Relaxed point defects in MoSc3N4 (I-43m)

Each is one defect in a periodic cell, named by the atoms that it adds and removes. Nearby atoms may have rearranged, and its site needn't be the most stable one. Unless it was free, the lattice is the bulk crystal's, which may come from another functional.

Sc in place of one N atom (Mo16N63Sc49, charge -2), relaxed in r2SCAN:
128
Lattice="-8.8646 -8.8646 0 -8.8646 0 -8.8646 0 -8.8646 -8.8646" pbc="T T T"
Sc -14.224 -14.223 -16.927
Mo -16.757 -16.76 -16.761
Mo -9.833 -9.836 -16.735
Sc -12.144 -12.144 -16.629
Sc -15.084 -15.086 -15.076
N -12.191 -12.192 -14.475
Sc -9.98 -12.182 -14.41
Sc -12.18 -9.98 -14.41
Sc -7.746 -9.987 -14.388
N -9.948 -9.949 -14.441
Sc -9.985 -7.748 -14.39
N -7.719 -7.72 -14.443
Mo -12.323 -14.333 -14.34
Mo -14.333 -12.323 -14.341
Sc -14.217 -16.943 -14.225
Sc -16.944 -14.218 -14.227
Mo -12.343 -12.346 -12.355
Mo -14.329 -14.332 -12.328
N -12.195 -14.471 -12.193
Sc -9.984 -14.406 -12.189
N -14.47 -12.197 -12.195
N -10.026 -12.213 -12.215
Sc -7.768 -12.175 -12.178
Sc -14.405 -9.988 -12.192
N -12.211 -10.025 -12.214
Sc -9.983 -9.983 -12.194
Sc -12.174 -7.768 -12.179
Sc -7.723 -7.723 -12.202
Sc -12.143 -16.627 -12.145
Sc -16.627 -12.144 -12.145
N -7.776 -9.956 -12.145
Sc -5.544 -10.004 -12.122
N -9.955 -7.777 -12.145
N -5.503 -7.785 -12.137
Sc -10.003 -5.544 -12.124
N -7.786 -5.504 -12.138
Sc -12.184 -14.409 -9.984
N -9.951 -14.438 -9.953
Sc -7.744 -14.385 -9.988
Sc -14.406 -12.19 -9.988
N -12.206 -12.207 -10.021
Sc -9.985 -12.196 -9.985
N -7.775 -12.143 -9.956
Sc -5.545 -12.123 -9.997
N -14.436 -9.953 -9.953
Sc -12.196 -9.987 -9.987
N -10.01 -10.009 -10.014
Sc -3.311 -9.972 -9.97
N -12.143 -7.775 -9.956
Sc -14.386 -7.746 -9.99
N -7.716 -7.717 -10.013
Sc -5.53 -7.729 -9.97
Sc -12.125 -5.544 -9.998
Sc -7.729 -5.531 -9.97
N -5.525 -5.526 -9.966
Sc -9.972 -3.312 -9.97
N -5.576 -9.944 -9.944
N -3.267 -7.765 -9.941
N -9.944 -5.577 -9.944
N -7.763 -3.269 -9.942
Mo -9.832 -16.733 -9.834
Mo -16.733 -9.834 -9.834
Mo -7.892 -9.837 -9.835
Mo -9.836 -7.89 -9.837
Mo -9.841 -9.843 -7.892
Mo -7.872 -7.872 -7.88
Sc -12.175 -12.177 -7.774
N -9.951 -12.144 -7.778
N -5.499 -12.134 -7.785
N -12.143 -9.952 -7.778
N -3.264 -9.939 -7.767
N -5.573 -7.762 -7.762
N -7.762 -5.573 -7.762
N -12.135 -5.502 -7.786
N -9.938 -3.265 -7.767
Sc -9.988 -14.39 -7.749
N -7.726 -14.446 -7.718
Sc -7.724 -12.198 -7.724
Sc -14.389 -9.991 -7.749
N -7.717 -10.007 -7.718
Sc -5.532 -9.966 -7.73
N -14.448 -7.728 -7.72
Sc -12.197 -7.724 -7.724
N -10.007 -7.719 -7.719
Sc -3.322 -7.734 -7.733
N -1.138 -7.702 -7.702
Sc -9.965 -5.533 -7.73
Sc -5.543 -5.545 -7.748
N -3.338 -5.519 -7.722
Sc -7.733 -3.324 -7.733
N -5.519 -3.338 -7.721
N -7.701 -1.139 -7.702
N -9.945 -9.944 -5.576
N -7.758 -7.758 -5.571
N -5.583 -5.584 -5.585
N -3.291 -3.291 -5.591
Sc -10 -12.12 -5.543
N -7.792 -12.135 -5.507
Sc -12.119 -10 -5.543
Sc -7.729 -9.965 -5.532
N -5.527 -9.968 -5.528
N -12.135 -7.792 -5.508
Sc -9.964 -7.729 -5.532
Sc -5.541 -7.745 -5.542
N -3.332 -7.721 -5.517
N -9.969 -5.529 -5.528
Sc -7.745 -5.541 -5.541
N -1.254 -5.483 -5.489
N -7.72 -3.33 -5.516
N -5.485 -1.254 -5.492
Mo -3.443 -5.408 -5.404
Mo -5.408 -3.445 -5.402
Mo -5.414 -5.411 -3.444
Mo -3.438 -3.44 -3.447
Sc -9.968 -9.968 -3.307
N -7.765 -9.94 -3.27
N -9.939 -7.768 -3.268
Sc -7.733 -7.733 -3.323
N -5.517 -7.719 -3.328
N -3.293 -5.583 -3.293
N -7.72 -5.515 -3.328
N -5.58 -3.295 -3.293
N -1.163 -3.319 -3.319
N -3.319 -1.163 -3.319
N -5.497 -5.498 -1.245
N -3.318 -3.319 -1.163
N -7.7 -7.702 -1.135
N -1.128 -1.129 -1.128

Sc in place of one N atom (Mo16N63Sc49, charge -4), relaxed in r2SCAN:
128
Lattice="-8.8646 -8.8646 0 -8.8646 0 -8.8646 0 -8.8646 -8.8646" pbc="T T T"
Mo -16.773 -16.761 -16.772
Mo -9.851 -9.832 -16.777
Sc -14.406 -14.363 -16.635
Sc -12.181 -12.14 -16.636
Sc -14.584 -17.053 -14.571
N -12.184 -12.044 -14.471
N -9.981 -9.942 -14.456
N -7.83 -7.823 -14.46
Sc -16.634 -14.391 -14.404
Mo -11.907 -14.033 -14.428
Sc -9.969 -12.162 -14.429
Sc -7.826 -10.034 -14.412
Sc -12.188 -9.939 -14.42
Sc -9.985 -7.724 -14.398
Mo -14.336 -12.227 -14.339
Sc -13.886 -15.12 -13.943
Mo -12.32 -12.262 -12.328
N -5.531 -7.745 -12.252
Sc -12.176 -16.657 -12.182
N -12.219 -14.385 -12.231
Sc -10.007 -14.399 -12.214
Sc -16.631 -12.155 -12.186
N -10.009 -12.186 -12.211
Sc -7.768 -12.191 -12.184
N -14.464 -12.062 -12.177
Sc -14.417 -9.953 -12.203
N -12.208 -9.957 -12.207
Sc -9.997 -9.975 -12.201
N -7.784 -9.955 -12.156
Sc -5.566 -10.01 -12.158
Sc -12.18 -7.738 -12.181
Sc -7.73 -7.73 -12.215
Sc -9.949 -5.545 -12.165
N -9.955 -7.765 -12.146
N -7.768 -5.488 -12.148
Mo -14.408 -14.072 -11.926
Sc -12.208 -14.399 -10.01
N -9.963 -14.446 -9.966
Sc -7.757 -14.395 -9.99
Sc -14.422 -12.179 -9.978
N -12.206 -12.187 -10.005
Sc -9.996 -12.201 -9.996
N -7.788 -12.144 -9.962
Sc -12.2 -9.979 -10
N -10.021 -10.009 -10.023
Sc -3.339 -9.983 -9.989
N -14.456 -9.94 -9.972
N -5.591 -9.95 -9.968
N -12.15 -7.764 -9.952
N -3.29 -7.763 -9.976
Sc -14.396 -7.719 -9.987
N -7.723 -7.721 -10.023
Sc -5.54 -7.739 -9.981
N -9.955 -5.581 -9.953
Sc -7.737 -5.531 -9.967
Sc -9.985 -3.331 -9.986
N -7.784 -3.261 -9.95
Mo -9.855 -16.738 -9.858
Sc -5.559 -12.179 -9.947
Mo -16.768 -9.832 -9.852
Sc -12.162 -5.539 -9.944
Mo -7.903 -9.837 -9.847
Mo -9.842 -7.887 -9.841
N -5.544 -5.572 -9.822
Mo -9.855 -9.852 -7.899
Mo -7.886 -7.886 -7.893
N -7.78 -14.459 -7.778
Sc -9.992 -14.399 -7.756
Sc -12.18 -12.193 -7.765
N -5.533 -12.182 -7.768
N -9.96 -12.15 -7.789
Sc -14.412 -10.047 -7.828
N -12.157 -9.96 -7.787
N -3.283 -9.924 -7.796
N -14.458 -7.809 -7.798
N -5.584 -7.782 -7.775
N -7.764 -5.58 -7.764
Sc -5.549 -5.56 -7.752
N -12.151 -5.489 -7.769
N -9.942 -3.252 -7.793
Sc -7.742 -12.212 -7.737
N -7.731 -10.016 -7.73
Sc -5.546 -9.983 -7.734
Sc -12.209 -7.733 -7.725
N -10.019 -7.726 -7.725
Sc -3.34 -7.727 -7.749
N -1.16 -7.71 -7.73
Sc -9.969 -5.533 -7.731
N -3.328 -5.516 -7.7
Sc -7.746 -3.355 -7.744
N -5.522 -3.344 -7.703
N -7.731 -1.16 -7.735
Sc -9.949 -12.192 -5.557
Sc -12.169 -10.007 -5.563
N -9.965 -9.956 -5.591
N -7.77 -7.784 -5.584
Sc -5.552 -7.757 -5.555
N -5.56 -5.58 -5.566
N -3.272 -3.299 -5.588
N -7.764 -12.185 -5.54
Sc -7.733 -9.991 -5.546
N -5.548 -9.919 -5.548
N -12.241 -7.789 -5.536
Sc -9.974 -7.751 -5.543
N -3.35 -7.684 -5.524
N -9.821 -5.589 -5.536
Sc -7.754 -5.557 -5.55
N -1.143 -5.51 -5.52
N -7.703 -3.357 -5.523
N -5.536 -1.309 -5.532
Mo -3.449 -5.416 -5.393
Mo -5.418 -3.457 -5.403
Mo -5.405 -5.405 -3.456
Mo -3.45 -3.443 -3.459
Sc -9.984 -9.986 -3.344
N -7.794 -9.932 -3.287
N -9.97 -7.77 -3.29
Sc -7.745 -7.727 -3.343
N -5.526 -7.686 -3.337
N -3.282 -5.565 -3.274
N -7.697 -5.516 -3.326
N -5.584 -3.298 -3.273
N -1.163 -3.328 -3.342
N -3.348 -1.147 -3.345
N -7.726 -7.709 -1.159
N -3.34 -3.322 -1.162
N -1.158 -1.142 -1.162
N -5.528 -5.514 -1.144

Sc in place of one N atom (Mo16N63Sc49, charge +1, atomic moments summing to 0.9 μB), relaxed in r2SCAN:
128
Lattice="-8.8646 -8.8646 0 -8.8646 0 -8.8646 0 -8.8646 -8.8646" pbc="T T T"
Sc -14.241 -14.229 -16.968
Mo -16.763 -16.765 -16.772
Mo -9.833 -9.837 -16.742
Sc -12.143 -12.14 -16.634
Sc -15.084 -15.084 -15.08
N -12.182 -12.169 -14.476
N -7.707 -7.708 -14.457
Mo -14.317 -12.332 -14.352
Sc -9.979 -12.182 -14.419
Sc -12.186 -9.975 -14.419
Sc -7.753 -9.998 -14.387
N -9.944 -9.942 -14.445
Sc -9.995 -7.752 -14.388
Mo -12.321 -14.295 -14.313
Sc -14.232 -16.96 -14.212
Sc -16.947 -14.22 -14.211
Mo -12.317 -12.342 -12.354
Mo -14.339 -14.358 -12.314
N -12.198 -14.466 -12.183
Sc -9.988 -14.409 -12.186
N -14.447 -12.214 -12.211
N -10.025 -12.212 -12.213
Sc -7.776 -12.176 -12.177
Sc -14.401 -9.993 -12.199
N -12.209 -10.026 -12.214
Sc -9.986 -9.984 -12.192
Sc -12.176 -7.775 -12.178
Sc -7.731 -7.73 -12.185
Sc -12.142 -16.63 -12.139
Sc -16.624 -12.142 -12.142
N -7.778 -9.953 -12.147
Sc -5.547 -10.007 -12.106
N -9.952 -7.778 -12.145
N -5.507 -7.786 -12.136
Sc -10.005 -5.547 -12.107
N -7.786 -5.509 -12.137
Sc -12.191 -14.413 -9.977
Sc -7.756 -14.384 -10.004
Sc -14.405 -12.197 -9.987
N -12.208 -12.211 -10.029
Sc -9.985 -12.191 -9.984
N -7.776 -12.146 -9.955
Sc -5.546 -12.108 -10.005
N -14.439 -9.95 -9.951
Sc -12.191 -9.986 -9.986
N -10.008 -10.008 -10.012
Sc -3.305 -9.969 -9.969
Sc -14.382 -7.758 -10.005
N -12.147 -7.776 -9.954
N -7.719 -7.719 -10.003
Sc -5.532 -7.734 -9.962
Sc -12.11 -5.546 -10.005
Sc -7.731 -5.531 -9.964
N -5.527 -5.528 -9.972
Sc -9.968 -3.306 -9.969
N -9.947 -14.441 -9.945
N -5.576 -9.946 -9.943
N -3.27 -7.762 -9.943
N -9.948 -5.576 -9.94
N -7.757 -3.271 -9.947
Mo -9.833 -16.737 -9.836
Mo -16.737 -9.836 -9.836
Mo -7.893 -9.84 -9.837
Mo -9.839 -7.891 -9.838
Mo -9.844 -9.846 -7.893
Mo -7.873 -7.873 -7.878
Sc -12.174 -12.175 -7.777
N -9.951 -12.143 -7.778
N -5.504 -12.143 -7.779
Sc -14.384 -10.001 -7.754
N -12.145 -9.953 -7.778
N -3.267 -9.938 -7.768
N -5.57 -7.762 -7.759
N -7.765 -5.572 -7.757
N -12.154 -5.506 -7.767
N -9.937 -3.268 -7.769
N -7.702 -14.455 -7.712
Sc -9.997 -14.387 -7.75
Sc -7.729 -12.186 -7.727
N -7.719 -10.001 -7.717
Sc -5.534 -9.961 -7.735
N -14.445 -7.703 -7.709
Sc -12.185 -7.729 -7.727
N -10.002 -7.719 -7.716
Sc -3.322 -7.734 -7.735
N -1.135 -7.708 -7.709
Sc -9.962 -5.532 -7.734
Sc -5.546 -5.545 -7.747
N -3.326 -5.511 -7.714
Sc -7.733 -3.323 -7.737
N -5.51 -3.329 -7.719
N -7.705 -1.137 -7.709
N -9.947 -9.942 -5.574
N -7.762 -7.758 -5.571
N -5.574 -5.574 -5.569
N -3.291 -3.292 -5.585
Sc -10 -12.107 -5.547
N -7.785 -12.143 -5.509
Sc -12.109 -10.002 -5.547
Sc -7.731 -9.964 -5.532
N -5.522 -9.974 -5.527
N -12.153 -7.777 -5.509
Sc -9.965 -7.732 -5.53
Sc -5.548 -7.749 -5.547
N -3.324 -7.709 -5.515
N -9.986 -5.519 -5.522
Sc -7.75 -5.545 -5.545
N -1.239 -5.497 -5.497
N -7.711 -3.325 -5.517
N -5.498 -1.244 -5.498
Mo -3.449 -5.397 -5.396
Mo -5.401 -3.446 -5.399
Mo -5.407 -5.405 -3.443
Mo -3.435 -3.435 -3.445
Sc -9.967 -9.968 -3.306
N -7.761 -9.946 -3.27
N -9.941 -7.768 -3.27
Sc -7.732 -7.736 -3.327
N -5.513 -7.718 -3.33
N -3.295 -5.58 -3.292
N -7.714 -5.515 -3.328
N -5.58 -3.296 -3.292
N -1.16 -3.327 -3.326
N -3.326 -1.163 -3.326
N -5.499 -5.499 -1.248
N -3.323 -3.324 -1.161
N -7.706 -7.709 -1.142
N -1.131 -1.132 -1.134

Sc in place of one N atom (Mo16N63Sc49, charge +3, atomic moments summing to 0.9 μB), loosely relaxed in r2SCAN:
128
Lattice="-8.8646 -8.8646 0 -8.8646 0 -8.8646 0 -8.8646 -8.8646" pbc="T T T"
Mo -9.836 -9.845 -16.762
Mo -16.733 -16.735 -16.743
Sc -14.367 -14.414 -16.699
Sc -12.11 -12.164 -16.66
Sc -17.188 -14.557 -14.558
N -12.021 -12.192 -14.497
N -9.935 -9.956 -14.454
Sc -14.374 -16.703 -14.417
Sc -9.913 -12.177 -14.431
Mo -13.992 -11.902 -14.439
Sc -12.15 -9.951 -14.432
Sc -7.729 -9.988 -14.397
Sc -10.069 -7.843 -14.405
N -7.752 -7.729 -14.449
Mo -12.248 -14.323 -14.313
Sc -15.18 -13.859 -13.902
Mo -12.234 -12.287 -12.356
N -14.382 -12.289 -12.3
N -7.771 -5.542 -12.269
Sc -12.114 -16.669 -12.156
N -12.074 -14.471 -12.2
Sc -9.939 -14.426 -12.181
Sc -16.7 -12.16 -12.164
N -9.982 -12.206 -12.21
Sc -7.748 -12.173 -12.171
N -12.192 -10.034 -12.217
Sc -9.969 -9.992 -12.189
Sc -5.541 -9.973 -12.156
Sc -14.428 -9.945 -12.153
Sc -12.182 -7.775 -12.165
N -9.959 -7.787 -12.153
Sc -7.76 -7.727 -12.202
N -7.756 -9.947 -12.148
N -5.473 -7.709 -12.135
Sc -10.03 -5.564 -12.133
Mo -14.063 -14.534 -11.952
N -9.94 -14.452 -9.959
Sc -12.174 -14.426 -9.963
Sc -7.735 -14.392 -9.985
Sc -14.416 -12.176 -9.969
N -12.203 -12.212 -10.035
Sc -9.979 -12.186 -9.994
Sc -5.535 -12.163 -9.971
N -14.444 -9.971 -9.97
Sc -12.186 -9.995 -9.991
N -10.004 -10.011 -10.014
Sc -3.306 -9.984 -9.979
Sc -14.392 -7.751 -9.978
N -12.144 -7.785 -9.959
N -7.721 -7.725 -10.012
Sc -12.16 -5.564 -9.951
N -9.958 -5.592 -9.959
Sc -7.752 -5.537 -9.987
Sc -9.979 -3.329 -9.983
N -7.759 -3.287 -9.982
N -7.754 -12.145 -9.943
N -5.584 -9.963 -9.949
Mo -9.84 -7.895 -9.85
Sc -5.535 -7.777 -9.927
N -3.259 -7.781 -9.941
N -5.56 -5.531 -9.895
Mo -9.828 -16.758 -9.833
Mo -16.745 -9.846 -9.846
Mo -7.881 -9.849 -9.841
Mo -9.849 -9.86 -7.895
Mo -7.881 -7.874 -7.883
Sc -10.078 -14.398 -7.84
Sc -12.189 -12.165 -7.777
N -9.964 -12.149 -7.787
Sc -14.396 -9.986 -7.752
N -12.143 -9.957 -7.784
Sc -5.538 -9.929 -7.778
N -3.258 -9.938 -7.784
N -14.443 -7.754 -7.755
Sc -12.177 -7.752 -7.752
N -5.591 -7.765 -7.756
N -7.782 -5.584 -7.771
N -9.919 -3.28 -7.798
Sc -7.736 -3.323 -7.753
N -7.754 -14.444 -7.73
Sc -7.756 -12.192 -7.722
N -5.465 -12.143 -7.661
N -7.721 -10.004 -7.72
N -9.999 -7.732 -7.73
Sc -3.333 -7.741 -7.744
N -1.149 -7.72 -7.719
N -12.19 -5.533 -7.723
Sc -9.965 -5.545 -7.747
Sc -5.568 -5.542 -7.74
N -3.356 -5.511 -7.701
N -5.519 -3.326 -7.722
N -7.709 -1.135 -7.723
Sc -10.031 -12.128 -5.566
Sc -12.164 -9.952 -5.562
N -9.961 -9.955 -5.589
N -7.783 -7.77 -5.581
Sc -7.76 -5.554 -5.552
N -3.321 -3.27 -5.584
N -7.802 -12.263 -5.533
Sc -7.765 -9.974 -5.54
N -5.561 -9.905 -5.529
N -12.187 -7.72 -5.531
Sc -9.97 -7.741 -5.544
Sc -5.561 -7.733 -5.543
N -3.352 -7.701 -5.513
N -9.979 -5.53 -5.53
N -5.598 -5.547 -5.546
N -1.375 -5.532 -5.532
N -7.682 -3.327 -5.526
N -5.516 -1.129 -5.52
Mo -3.477 -5.386 -5.386
Mo -5.425 -3.435 -5.424
Mo -5.425 -5.437 -3.42
Mo -3.432 -3.447 -3.45
Sc -9.982 -9.979 -3.327
N -7.764 -9.973 -3.289
N -9.927 -7.793 -3.279
Sc -7.742 -7.741 -3.323
N -5.524 -7.724 -3.323
N -3.314 -5.585 -3.269
N -7.69 -5.524 -3.325
N -5.554 -3.304 -3.302
N -1.166 -3.35 -3.347
N -3.33 -1.163 -3.341
N -3.328 -3.341 -1.163
N -7.708 -7.721 -1.139
N -5.516 -5.519 -1.128
N -1.134 -1.145 -1.148

Sc in place of one N atom (Mo16N63Sc49, charge -1, atomic moments summing to 0.9 μB), relaxed in r2SCAN:
128
Lattice="-8.8646 -8.8646 0 -8.8646 0 -8.8646 0 -8.8646 -8.8646" pbc="T T T"
Sc -14.227 -14.227 -16.933
Mo -16.76 -16.761 -16.766
Mo -9.833 -9.836 -16.738
Sc -12.144 -12.145 -16.628
Sc -15.074 -15.075 -15.069
N -12.189 -12.19 -14.473
Sc -9.981 -12.185 -14.412
Sc -12.184 -9.981 -14.413
Sc -7.747 -9.99 -14.387
N -9.947 -9.948 -14.442
Sc -9.988 -7.749 -14.389
N -7.717 -7.718 -14.448
Mo -12.32 -14.331 -14.334
Mo -14.33 -12.321 -14.336
Sc -14.219 -16.94 -14.224
Sc -16.941 -14.22 -14.225
Mo -12.343 -12.345 -12.357
Mo -14.332 -14.335 -12.319
N -12.193 -14.469 -12.191
Sc -9.988 -14.407 -12.192
N -14.468 -12.195 -12.193
N -10.025 -12.213 -12.214
Sc -7.77 -12.177 -12.179
Sc -14.406 -9.99 -12.194
N -12.211 -10.025 -12.213
Sc -9.984 -9.984 -12.194
Sc -12.176 -7.771 -12.179
Sc -7.724 -7.724 -12.2
Sc -12.143 -16.627 -12.144
Sc -16.626 -12.144 -12.144
N -7.777 -9.954 -12.146
Sc -5.544 -10.003 -12.118
N -9.953 -7.778 -12.146
N -5.505 -7.785 -12.138
Sc -10.002 -5.545 -12.119
N -7.785 -5.506 -12.138
Sc -12.188 -14.41 -9.985
Sc -7.748 -14.385 -9.993
Sc -14.407 -12.192 -9.988
N -12.208 -12.209 -10.021
Sc -9.986 -12.195 -9.986
N -7.776 -12.145 -9.955
Sc -5.544 -12.119 -9.999
N -14.438 -9.95 -9.95
Sc -12.195 -9.987 -9.986
N -10.009 -10.009 -10.014
Sc -3.309 -9.971 -9.969
N -12.144 -7.776 -9.955
Sc -14.385 -7.749 -9.994
N -7.717 -7.718 -10.011
Sc -5.53 -7.731 -9.968
Sc -12.119 -5.545 -9.999
Sc -7.73 -5.531 -9.968
N -5.526 -5.526 -9.965
Sc -9.97 -3.31 -9.969
N -9.95 -14.439 -9.95
N -5.575 -9.945 -9.945
N -3.268 -7.763 -9.941
N -9.945 -5.576 -9.945
N -7.762 -3.27 -9.942
Mo -9.832 -16.735 -9.834
Mo -16.735 -9.834 -9.833
Mo -7.892 -9.837 -9.836
Mo -9.836 -7.891 -9.838
Mo -9.843 -9.845 -7.894
Mo -7.873 -7.874 -7.882
Sc -12.176 -12.177 -7.775
N -9.952 -12.144 -7.779
N -5.503 -12.137 -7.785
N -12.144 -9.953 -7.778
N -3.266 -9.939 -7.766
N -5.571 -7.763 -7.762
N -7.762 -5.572 -7.761
N -12.138 -5.504 -7.786
N -9.938 -3.266 -7.767
N -7.72 -14.452 -7.719
Sc -9.991 -14.389 -7.748
Sc -7.725 -12.195 -7.724
Sc -14.388 -9.994 -7.749
N -7.718 -10.005 -7.718
Sc -5.533 -9.965 -7.732
N -14.453 -7.722 -7.72
Sc -12.194 -7.725 -7.724
N -10.005 -7.72 -7.719
Sc -3.322 -7.734 -7.733
N -1.137 -7.704 -7.704
Sc -9.964 -5.535 -7.732
Sc -5.544 -5.545 -7.749
N -3.333 -5.515 -7.718
Sc -7.733 -3.324 -7.733
N -5.515 -3.334 -7.719
N -7.703 -1.138 -7.704
N -9.945 -9.945 -5.575
N -7.759 -7.759 -5.571
N -5.581 -5.581 -5.58
N -3.29 -3.291 -5.588
Sc -9.999 -12.116 -5.545
N -7.79 -12.136 -5.508
Sc -12.115 -9.999 -5.545
Sc -7.73 -9.965 -5.532
N -5.526 -9.968 -5.527
N -12.136 -7.79 -5.508
Sc -9.964 -7.731 -5.533
Sc -5.544 -7.749 -5.545
N -3.33 -7.717 -5.515
N -9.968 -5.527 -5.527
Sc -7.748 -5.544 -5.545
N -1.248 -5.491 -5.494
N -7.716 -3.329 -5.515
N -5.491 -1.247 -5.496
Mo -3.45 -5.403 -5.399
Mo -5.403 -3.45 -5.399
Mo -5.408 -5.408 -3.448
Mo -3.435 -3.437 -3.445
Sc -9.968 -9.968 -3.307
N -7.765 -9.941 -3.27
N -9.939 -7.767 -3.269
Sc -7.732 -7.733 -3.325
N -5.515 -7.716 -3.329
N -3.293 -5.582 -3.291
N -7.716 -5.515 -3.328
N -5.58 -3.294 -3.292
N -1.161 -3.323 -3.322
N -3.322 -1.162 -3.322
N -5.498 -5.499 -1.241
N -3.32 -3.321 -1.161
N -7.703 -7.705 -1.139
N -1.13 -1.13 -1.131

Sc in place of one N atom (Mo16N63Sc49, charge -3, atomic moments summing to 0.8 μB), loosely relaxed in r2SCAN:
128
Lattice="-8.8646 -8.8646 0 -8.8646 0 -8.8646 0 -8.8646 -8.8646" pbc="T T T"
Mo -16.765 -16.753 -16.766
Mo -9.852 -9.834 -16.772
Sc -14.403 -14.362 -16.652
Sc -12.179 -12.143 -16.638
Sc -14.582 -17.096 -14.572
N -12.183 -12.054 -14.473
N -9.976 -9.94 -14.456
N -7.805 -7.809 -14.46
Sc -16.644 -14.374 -14.397
Mo -11.914 -14.056 -14.429
Sc -9.977 -12.177 -14.426
Sc -7.843 -10.055 -14.407
Sc -12.194 -9.947 -14.423
Sc -9.988 -7.724 -14.399
Mo -14.333 -12.236 -14.336
Sc -13.92 -15.104 -13.959
Mo -12.32 -12.263 -12.332
N -5.537 -7.743 -12.263
Sc -12.181 -16.65 -12.187
N -12.225 -14.383 -12.23
Sc -10.006 -14.403 -12.212
N -10.011 -12.188 -12.211
Sc -7.771 -12.195 -12.179
Sc -16.634 -12.149 -12.18
N -14.466 -12.065 -12.177
Sc -14.417 -9.955 -12.202
N -12.208 -9.959 -12.209
Sc -10 -9.977 -12.197
N -7.786 -9.956 -12.158
Sc -5.565 -10.014 -12.15
Sc -12.18 -7.74 -12.181
Sc -7.729 -7.732 -12.209
Sc -9.95 -5.543 -12.162
N -9.952 -7.765 -12.15
N -7.773 -5.487 -12.147
Mo -14.424 -14.077 -11.933
Sc -12.206 -14.403 -10.009
N -9.963 -14.446 -9.963
Sc -7.759 -14.396 -9.989
Sc -14.423 -12.182 -9.978
N -12.207 -12.188 -10.009
Sc -9.996 -12.201 -9.995
N -7.788 -12.145 -9.961
Sc -12.198 -9.978 -10.001
N -10.02 -10.009 -10.022
Sc -3.336 -9.98 -9.99
N -14.455 -9.939 -9.97
N -5.59 -9.95 -9.969
N -12.151 -7.764 -9.953
N -3.29 -7.762 -9.977
Sc -14.395 -7.721 -9.992
N -7.722 -7.721 -10.021
Sc -5.538 -7.738 -9.982
N -9.955 -5.58 -9.954
Sc -7.739 -5.53 -9.967
Sc -9.984 -3.328 -9.984
Mo -9.853 -16.739 -9.854
Sc -5.558 -12.177 -9.95
Sc -12.158 -5.538 -9.948
N -7.784 -3.26 -9.947
Mo -16.768 -9.83 -9.847
Mo -7.903 -9.839 -9.848
Mo -9.841 -7.887 -9.842
N -5.537 -5.569 -9.827
Mo -9.856 -9.851 -7.9
Mo -7.885 -7.885 -7.893
N -7.775 -14.457 -7.773
Sc -9.991 -14.397 -7.755
Sc -12.176 -12.194 -7.772
N -5.532 -12.181 -7.767
N -9.959 -12.147 -7.789
Sc -14.406 -10.059 -7.837
N -12.157 -9.959 -7.787
N -3.283 -9.925 -7.796
N -14.458 -7.8 -7.787
N -5.584 -7.783 -7.775
N -7.762 -5.581 -7.764
Sc -5.549 -5.56 -7.753
N -12.149 -5.487 -7.773
N -9.943 -3.254 -7.788
Sc -7.742 -12.207 -7.74
N -7.731 -10.014 -7.73
Sc -5.546 -9.98 -7.738
Sc -12.206 -7.732 -7.727
N -10.017 -7.725 -7.726
Sc -3.337 -7.726 -7.749
N -1.156 -7.709 -7.727
Sc -9.965 -5.536 -7.737
N -3.326 -5.514 -7.7
Sc -7.748 -3.355 -7.746
N -5.519 -3.345 -7.703
N -7.729 -1.159 -7.73
Sc -9.947 -12.183 -5.557
Sc -12.151 -10.009 -5.566
N -9.966 -9.953 -5.59
N -7.77 -7.784 -5.584
Sc -5.554 -7.758 -5.556
N -5.56 -5.585 -5.562
N -3.273 -3.299 -5.588
N -7.766 -12.182 -5.537
Sc -7.733 -9.986 -5.545
N -5.545 -9.923 -5.545
N -12.251 -7.765 -5.54
Sc -9.972 -7.745 -5.543
N -3.342 -7.68 -5.524
N -9.821 -5.582 -5.537
Sc -7.753 -5.56 -5.549
N -1.144 -5.511 -5.522
N -7.702 -3.352 -5.521
N -5.539 -1.32 -5.537
Mo -3.455 -5.403 -5.392
Mo -5.406 -3.467 -5.399
Mo -5.406 -5.405 -3.451
Mo -3.447 -3.441 -3.456
Sc -9.984 -9.981 -3.34
N -7.795 -9.93 -3.284
N -9.972 -7.768 -3.289
Sc -7.745 -7.727 -3.34
N -5.525 -7.686 -3.336
N -3.282 -5.564 -3.276
N -7.697 -5.517 -3.325
N -5.583 -3.298 -3.274
N -1.164 -3.325 -3.341
N -3.35 -1.144 -3.349
N -7.726 -7.709 -1.156
N -3.339 -3.321 -1.163
N -1.155 -1.14 -1.159
N -5.525 -5.514 -1.141
